Relaxed crystal structures

CaHfN2 (P4/nmm), relaxed in HSE06:
{"group": "P4/nmm", "origin": 2, "cell": {"a": 3.928, "c": 8.159}, "sites": [["Ca", "2c", 0.25, 0.25, 0.8719], ["Hf", "2c", 0.25, 0.25, 0.4005], ["N", "2b", 0.75, 0.25, 0.5], ["N", "2c", 0.25, 0.25, 0.1545]]}

LaLuN2 (R-3m), relaxed in HSE06:
{"group": "R-3m", "cell": {"a": 3.545, "c": 17.493}, "sites": [["La", "3a", 0, 0, 0], ["Lu", "3b", 0, 0, 0.5], ["N", "6c", 0, 0, 0.2436]]}

CaHfN2 (P63/mmc), relaxed in HSE06:
{"group": "P6_3/mmc", "cell": {"a": 3.266, "c": 11.253}, "sites": [["Hf", "2a", 0, 0, 0], ["Ca", "2d", "1/3", "2/3", 0.75], ["N", "4f", "1/3", "2/3", 0.1056]]}

LaScN2 (P63/mmc), relaxed in HSE06:
{"group": "P6_3/mmc", "cell": {"a": 3.379, "c": 11.501}, "sites": [["Sc", "2a", 0, 0, 0], ["La", "2d", "1/3", "2/3", 0.75], ["N", "4f", "1/3", "2/3", 0.1094]]}
